Relaxed structures: Fm-3m K2Pt(111) on P-4m2 CdZnTe2(100) [zincblende (110)]

5 cells of K2Pt(111) on 4 of CdZnTe2(100), with [1-21] along [010]; the film is strained by −3.5% and −3.7% in the plane and +3.8% along its normal. The learned potential PET-MAD placed the film on the substrate, for up to three pairs of terminations. DFT then relaxed up to 6 Å on each side of the interface, with the rest of the substrate held and the rest of the film rigid, and the same atoms of each slab alone.

The interface (20 Cd, 60 K, 30 Pt, 40 Te and 20 Zn atoms), relaxed in r2SCAN+rVV10:
170
Lattice="-8.861 0 0 -4.4305 -12.7613 0 0 0 61.44" pbc="T T F"
Te -11.08 -8.296 6.759
Te -6.65 -8.296 6.759
Te -6.65 -1.916 6.759
Te -2.219 -1.916 6.759
Cd -8.865 -6.842 7.478
Cd -4.434 -6.842 7.478
Cd -8.865 -0.461 7.478
Cd -4.434 -0.461 7.478
Te -8.864 -11.014 9.124
Te -4.434 -11.014 9.124
Zn -11.079 -9.532 9.064
Zn -6.648 -9.532 9.064
Te -8.864 -4.633 9.124
Te -4.434 -4.633 9.124
Zn -6.648 -3.151 9.064
Zn -2.218 -3.151 9.064
Te -11.076 -8.108 11.328
Te -6.646 -8.108 11.328
Cd -8.861 -6.381 11.328
Cd -4.431 -6.381 11.328
Te -6.646 -1.727 11.328
Te -2.215 -1.727 11.328
Cd -4.431 0 11.328
Cd 0 0 11.328
Te -8.861 -11.034 13.543
Te -4.431 -11.034 13.543
Zn -11.076 -9.571 13.543
Zn -6.646 -9.571 13.543
Te -8.861 -4.653 13.543
Te -4.431 -4.653 13.543
Zn -6.646 -3.19 13.543
Zn -2.215 -3.19 13.543
Te -11.076 -8.108 15.758
Te -6.646 -8.108 15.758
Cd -8.861 -6.381 15.758
Cd -4.431 -6.381 15.758
Te -6.646 -1.727 15.758
Te -2.215 -1.727 15.758
Cd -4.431 0 15.758
Cd 0 0 15.758
Te -8.861 -11.034 17.974
Te -4.431 -11.034 17.974
Zn -11.076 -9.571 17.974
Zn -6.646 -9.571 17.974
Te -8.861 -4.653 17.974
Te -4.431 -4.653 17.974
Zn -6.646 -3.19 17.974
Zn -2.215 -3.19 17.974
Te -11.076 -8.108 20.189
Te -6.646 -8.108 20.189
Cd -8.861 -6.381 20.189
Cd -4.431 -6.381 20.189
Te -6.646 -1.727 20.189
Te -2.215 -1.727 20.189
Cd -4.431 0 20.189
Cd 0 0 20.189
Te -4.4 -11.052 22.45
Zn -11.033 -9.551 22.418
Zn -6.652 -9.628 22.35
Te -8.883 -4.688 22.41
Te -4.459 -4.699 22.449
Zn -6.683 -3.201 22.384
Zn -2.237 -3.248 22.353
Te -8.863 -11.11 22.467
Te -6.689 -8.062 24.491
Te -10.857 -7.973 24.59
Te -2.207 -1.781 24.599
Cd -4.371 -6.477 24.695
Te -6.686 -1.813 24.654
Cd -8.839 -0.015 24.71
Cd -4.459 -0.07 24.761
Cd -8.663 -5.966 25.006
Zn -6.651 -10.06 26.087
Zn -7.012 -4.046 26.117
Zn -11.046 -9.982 26.216
Zn -2.297 -3.745 26.32
Te -4.431 -11.091 27.018
Te -4.564 -4.831 26.982
Te -8.834 -11.148 27.053
Te -9.166 -4.683 27.743
K -2.658 -7.2 29.192
K -2.594 -1.578 29.232
K -11.226 -12.268 29.571
K -6.775 -9.543 29.62
K -6.502 -4.48 29.794
Pt -9.828 -4.392 30.185
Pt -9.825 -9.568 30.616
Pt -5.362 -12.142 30.791
Pt -5.329 -7.071 30.946
Pt -5.29 -1.914 30.925
K -8.407 -7.031 31.805
K -3.755 -4.486 31.941
K -8.356 -1.911 31.881
K -8.299 -12.069 31.963
K -3.827 -9.636 31.958
K -9.791 -9.58 34.031
K -5.364 -12.136 34.066
K -5.372 -7.05 34.091
K -5.356 -1.923 34.089
K -9.769 -4.48 34.178
Pt -8.311 -12.138 35.238
Pt -3.88 -9.586 35.238
Pt -8.311 -7.034 35.238
Pt -3.88 -4.482 35.238
Pt -8.311 -1.929 35.238
K -11.26 -12.139 36.41
K -6.83 -9.587 36.41
K -11.26 -7.035 36.41
K -6.83 -4.482 36.41
K -2.399 -1.93 36.41
K -8.31 -12.14 38.57
K -3.879 -9.588 38.57
K -8.31 -7.035 38.57
K -3.879 -4.483 38.57
K -8.31 -1.931 38.57
Pt -11.264 -12.138 39.731
Pt -6.834 -9.586 39.731
Pt -11.264 -7.034 39.731
Pt -6.834 -4.482 39.731
Pt -2.403 -1.929 39.731
K -5.353 -12.139 40.903
K -9.783 -9.587 40.903
K -5.353 -7.035 40.903
K -9.783 -4.482 40.903
K -5.353 -1.93 40.903
K -11.263 -12.14 43.063
K -6.833 -9.588 43.063
K -11.263 -7.035 43.063
K -6.833 -4.483 43.063
K -2.402 -1.931 43.063
Pt -5.357 -12.138 44.224
Pt -9.788 -9.586 44.224
Pt -5.357 -7.034 44.224
Pt -9.788 -4.482 44.224
Pt -5.357 -1.929 44.224
K -8.306 -12.139 45.396
K -3.876 -9.587 45.396
K -8.306 -7.035 45.396
K -3.876 -4.482 45.396
K -8.306 -1.93 45.396
K -5.356 -12.14 47.556
K -9.787 -9.588 47.556
K -5.356 -7.035 47.556
K -9.787 -4.483 47.556
K -5.356 -1.931 47.556
Pt -8.311 -12.138 48.717
Pt -3.88 -9.586 48.717
Pt -8.311 -7.034 48.717
Pt -3.88 -4.482 48.717
Pt -8.311 -1.929 48.717
K -11.258 -12.137 49.89
K -6.828 -9.585 49.89
K -11.258 -7.033 49.89
K -6.828 -4.481 49.89
K -2.397 -1.928 49.89
K -8.299 -12.131 52.027
K -3.868 -9.579 52.027
K -8.299 -7.026 52.027
K -3.868 -4.474 52.027
K -8.299 -1.922 52.027
Pt -11.254 -12.13 53.186
Pt -6.824 -9.578 53.186
Pt -11.254 -7.025 53.186
Pt -6.824 -4.473 53.186
Pt -2.393 -1.921 53.186
K -5.341 -12.131 54.477
K -9.771 -9.579 54.477
K -5.341 -7.027 54.477
K -9.771 -4.474 54.477
K -5.341 -1.922 54.477

The strained slab of Fm-3m K2Pt(111) alone (60 K and 30 Pt atoms), relaxed in r2SCAN+rVV10:
90
Lattice="-8.861 0 0 -4.4305 -12.7613 0 0 0 38.4" pbc="T T F"
K -11.298 -12.16 6.777
K -6.868 -9.608 6.777
K -11.298 -7.056 6.777
K -6.868 -4.503 6.777
K -2.437 -1.951 6.777
Pt -5.391 -12.16 7.96
Pt -9.822 -9.608 7.96
Pt -5.391 -7.055 7.96
Pt -9.822 -4.503 7.96
Pt -5.391 -1.951 7.96
K -8.344 -12.16 9.174
K -3.913 -9.608 9.174
K -8.344 -7.056 9.174
K -3.913 -4.503 9.174
K -8.344 -1.951 9.174
K -5.392 -12.164 11.28
K -9.822 -9.612 11.28
K -5.392 -7.06 11.28
K -9.822 -4.508 11.28
K -5.392 -1.955 11.28
Pt -8.345 -12.164 12.46
Pt -3.914 -9.612 12.46
Pt -8.345 -7.06 12.46
Pt -3.914 -4.507 12.46
Pt -8.345 -1.955 12.46
K -11.294 -12.165 13.633
K -6.864 -9.613 13.633
K -11.294 -7.06 13.633
K -6.864 -4.508 13.633
K -2.433 -1.956 13.633
K -8.344 -12.166 15.792
K -3.913 -9.614 15.792
K -8.344 -7.061 15.792
K -3.913 -4.509 15.792
K -8.344 -1.957 15.792
Pt -11.299 -12.164 16.953
Pt -6.868 -9.612 16.953
Pt -11.299 -7.06 16.953
Pt -6.868 -4.507 16.953
Pt -2.438 -1.955 16.953
K -5.387 -12.165 18.126
K -9.817 -9.613 18.126
K -5.387 -7.06 18.126
K -9.817 -4.508 18.126
K -5.387 -1.956 18.126
K -11.298 -12.166 20.285
K -6.867 -9.614 20.285
K -11.298 -7.061 20.285
K -6.867 -4.509 20.285
K -2.437 -1.957 20.285
Pt -5.391 -12.164 21.446
Pt -9.822 -9.612 21.446
Pt -5.391 -7.06 21.446
Pt -9.822 -4.507 21.446
Pt -5.391 -1.955 21.446
K -8.341 -12.165 22.619
K -3.91 -9.613 22.619
K -8.341 -7.06 22.619
K -3.91 -4.508 22.619
K -8.341 -1.956 22.619
K -5.39 -12.166 24.778
K -9.821 -9.614 24.778
K -5.39 -7.061 24.778
K -9.821 -4.509 24.778
K -5.39 -1.957 24.778
Pt -8.345 -12.164 25.939
Pt -3.914 -9.612 25.939
Pt -8.345 -7.06 25.939
Pt -3.914 -4.507 25.939
Pt -8.345 -1.955 25.939
K -11.293 -12.163 27.113
K -6.862 -9.611 27.113
K -11.293 -7.059 27.113
K -6.862 -4.506 27.113
K -2.432 -1.954 27.113
K -8.333 -12.157 29.249
K -3.902 -9.604 29.249
K -8.333 -7.052 29.249
K -3.902 -4.5 29.249
K -8.333 -1.948 29.249
Pt -11.289 -12.156 30.408
Pt -6.858 -9.603 30.408
Pt -11.289 -7.051 30.408
Pt -6.858 -4.499 30.408
Pt -2.428 -1.947 30.408
K -5.375 -12.157 31.7
K -9.806 -9.605 31.7
K -5.375 -7.053 31.7
K -9.806 -4.5 31.7
K -5.375 -1.948 31.7

The interface (20 Cd, 60 K, 30 Pt, 40 Te and 20 Zn atoms), relaxed in r2SCAN+rVV10:
170
Lattice="-8.861 0 0 -4.4305 -12.7613 0 0 0 61.44" pbc="T T F"
Te -8.863 -11.117 6.753
Te -4.432 -11.117 6.753
Te -8.863 -4.736 6.753
Te -4.432 -4.736 6.753
Zn -11.08 -9.983 7.542
Zn -6.649 -9.983 7.542
Zn -6.649 -3.603 7.542
Zn -2.219 -3.603 7.542
Cd -8.86 -12.674 9.097
Cd -4.429 -12.674 9.097
Cd -8.86 -6.293 9.097
Cd -4.429 -6.293 9.097
Te -11.077 -8.044 9.266
Te -6.646 -8.044 9.266
Te -6.646 -1.663 9.266
Te -2.216 -1.663 9.266
Te -8.861 -11.034 11.421
Te -4.431 -11.034 11.421
Zn -11.076 -9.571 11.421
Zn -6.646 -9.571 11.421
Te -8.861 -4.653 11.421
Te -4.431 -4.653 11.421
Zn -6.646 -3.19 11.421
Zn -2.215 -3.19 11.421
Te -11.076 -8.108 13.636
Te -6.646 -8.108 13.636
Cd -8.861 -6.381 13.636
Cd -4.431 -6.381 13.636
Te -6.646 -1.727 13.636
Te -2.215 -1.727 13.636
Cd -4.431 0 13.636
Cd 0 0 13.636
Te -8.861 -11.034 15.852
Te -4.431 -11.034 15.852
Zn -11.076 -9.571 15.852
Zn -6.646 -9.571 15.852
Te -8.861 -4.653 15.852
Te -4.431 -4.653 15.852
Zn -6.646 -3.19 15.852
Zn -2.215 -3.19 15.852
Te -11.076 -8.108 18.067
Te -6.646 -8.108 18.067
Cd -8.861 -6.381 18.067
Cd -4.431 -6.381 18.067
Te -6.646 -1.727 18.067
Te -2.215 -1.727 18.067
Cd -4.431 0 18.067
Cd 0 0 18.067
Te -8.861 -11.034 20.282
Te -4.431 -11.034 20.282
Zn -11.076 -9.571 20.282
Zn -6.646 -9.571 20.282
Te -8.861 -4.653 20.282
Te -4.431 -4.653 20.282
Zn -6.646 -3.19 20.282
Zn -2.215 -3.19 20.282
Cd -4.406 -6.447 22.444
Cd -13.286 -12.757 22.477
Te -11.025 -8.159 22.535
Te -6.636 -8.161 22.536
Cd -8.824 -6.395 22.474
Te -6.611 -1.687 22.468
Te -2.209 -1.726 22.504
Cd -8.829 -12.695 22.586
Te -4.39 -4.621 24.61
Te -4.414 -11.013 24.71
Te -8.744 -4.614 24.673
Zn -2.152 -3.183 24.746
Zn -10.962 -9.655 24.78
Zn -6.691 -9.577 24.832
Zn -6.527 -3.044 24.753
Te -8.799 -11.18 24.975
Cd -8.825 -0.61 26.101
Cd -4.524 -6.809 26.212
Cd -8.83 -6.836 26.274
Te -11.116 -8.185 26.977
Te -6.526 -1.781 27.024
Te -6.659 -8.267 27.149
Te -2.077 -2.047 27.078
Cd -4.161 -0.093 27.41
K -4.408 -12.552 29.407
K -9.216 -9.801 29.379
K -9.071 -4.711 29.371
K -4.641 -2.771 29.609
K -4.466 -7.506 29.807
Pt -7.738 -12.557 29.89
Pt -7.547 -7.422 30.629
Pt -12.012 -10.097 30.93
Pt -3.048 -4.973 30.938
Pt -7.557 -2.331 30.869
K -6.194 -10.052 31.775
K -10.427 -12.599 31.86
K -1.642 -2.333 31.873
K -10.398 -7.493 31.995
K -6.139 -4.947 31.997
K -11.995 -10.044 34.086
K -7.526 -7.484 34.058
K -3.109 -4.942 34.104
K -7.545 -2.369 34.09
K -7.552 -12.586 34.22
Pt -10.498 -12.589 35.251
Pt -6.067 -10.037 35.251
Pt -10.498 -7.485 35.251
Pt -6.067 -4.933 35.251
Pt -1.637 -2.38 35.251
K -4.586 -12.59 36.423
K -9.016 -10.038 36.423
K -4.586 -7.486 36.423
K -9.016 -4.933 36.423
K -4.586 -2.381 36.423
K -10.496 -12.591 38.583
K -6.066 -10.039 38.583
K -10.496 -7.487 38.583
K -6.066 -4.934 38.583
K -1.635 -2.382 38.583
Pt -4.59 -12.589 39.744
Pt -9.021 -10.037 39.744
Pt -4.59 -7.485 39.744
Pt -9.021 -4.933 39.744
Pt -4.59 -2.38 39.744
K -7.539 -12.59 40.916
K -11.97 -10.038 40.916
K -7.539 -7.486 40.916
K -3.109 -4.933 40.916
K -7.539 -2.381 40.916
K -4.589 -12.591 43.076
K -9.02 -10.039 43.076
K -4.589 -7.487 43.076
K -9.02 -4.934 43.076
K -4.589 -2.382 43.076
Pt -7.544 -12.589 44.237
Pt -11.974 -10.037 44.237
Pt -7.544 -7.485 44.237
Pt -3.113 -4.933 44.237
Pt -7.544 -2.38 44.237
K -10.493 -12.59 45.409
K -6.063 -10.038 45.409
K -10.493 -7.486 45.409
K -6.063 -4.933 45.409
K -1.632 -2.381 45.409
K -7.543 -12.591 47.569
K -11.973 -10.039 47.569
K -7.543 -7.487 47.569
K -3.112 -4.934 47.569
K -7.543 -2.382 47.569
Pt -10.498 -12.589 48.73
Pt -6.067 -10.037 48.73
Pt -10.498 -7.485 48.73
Pt -6.067 -4.933 48.73
Pt -1.637 -2.38 48.73
K -4.584 -12.588 49.903
K -9.015 -10.036 49.903
K -4.584 -7.484 49.903
K -9.015 -4.932 49.903
K -4.584 -2.379 49.903
K -10.485 -12.582 52.04
K -6.055 -10.03 52.04
K -10.485 -7.478 52.04
K -6.055 -4.925 52.04
K -1.624 -2.373 52.04
Pt -4.58 -12.581 53.199
Pt -9.011 -10.029 53.199
Pt -4.58 -7.476 53.199
Pt -9.011 -4.924 53.199
Pt -4.58 -2.372 53.199
K -7.527 -12.582 54.49
K -11.958 -10.03 54.49
K -7.527 -7.478 54.49
K -3.097 -4.926 54.49
K -7.527 -2.373 54.49
